Relaxed crystal structures

Cs2CuVS4 (Fddd), no spin, relaxed in PBE:
{"group": "Fddd", "origin": 2, "cell": {"a": 5.479, "b": 14.335, "c": 25.057}, "sites": [["Cs", "16g", 0.125, 0.125, 0.3013], ["V", "8a", 0.125, 0.125, 0.125], ["Cu", "8b", 0.125, 0.125, 0.625], ["S", "32h", 0.3556, 0.2131, 0.1749]]}

CsCuZrS3 (Cmcm), relaxed in PBE:
{"group": "Cmcm", "cell": {"a": 3.802, "b": 15.649, "c": 9.87}, "sites": [["Cs", "4c", 0, 0.7429, 0.25], ["Cu", "4c", 0, 0.4678, 0.25], ["Zr", "4a", 0, 0, 0], ["S", "4c", 0, 0.0555, 0.25], ["S", "8f", 0, 0.3908, 0.052]]}

CsCuHfS3 (Cmcm), relaxed in PBE:
{"group": "Cmcm", "cell": {"a": 3.779, "b": 15.654, "c": 9.829}, "sites": [["Cs", "4c", 0, 0.7431, 0.25], ["Cu", "4c", 0, 0.4665, 0.25], ["Hf", "4a", 0, 0, 0], ["S", "4c", 0, 0.0547, 0.25], ["S", "8f", 0, 0.3912, 0.0497]]}

CsCuMgTe2 (I-4m2), relaxed in PBE:
{"group": "I-4m2", "cell": {"a": 4.493, "c": 16.07}, "sites": [["Cs", "2a", 0, 0, 0], ["Cu", "2c", 0, 0.5, 0.25], ["Mg", "2d", 0, 0.5, 0.75], ["Te", "4e", 0, 0, 0.3519]]}

CsCuZnTe2 (I-4m2), relaxed in PBE:
{"group": "I-4m2", "cell": {"a": 4.391, "c": 15.99}, "sites": [["Cs", "2a", 0, 0, 0], ["Cu", "2c", 0, 0.5, 0.25], ["Zn", "2d", 0, 0.5, 0.75], ["Te", "4e", 0, 0, 0.3499]]}

CsCuMgSe2 (I-4m2), relaxed in PBE:
{"group": "I-4m2", "cell": {"a": 4.244, "c": 15.044}, "sites": [["Cs", "2a", 0, 0, 0], ["Cu", "2c", 0, 0.5, 0.25], ["Mg", "2d", 0, 0.5, 0.75], ["Se", "4e", 0, 0, 0.3482]]}

Cs2Mg3Se4 (Ibam), no spin, relaxed in PBE:
{"group": "Ibam", "cell": {"a": 6.383, "b": 12.223, "c": 15.004}, "sites": [["Cs", "8j", 0.2638, 0.3793, 0], ["Mg", "4b", 0.5, 0, 0.25], ["Mg", "8g", 0, 0.2283, 0.25], ["Se", "16k", 0.2809, 0.1342, 0.1517]]}
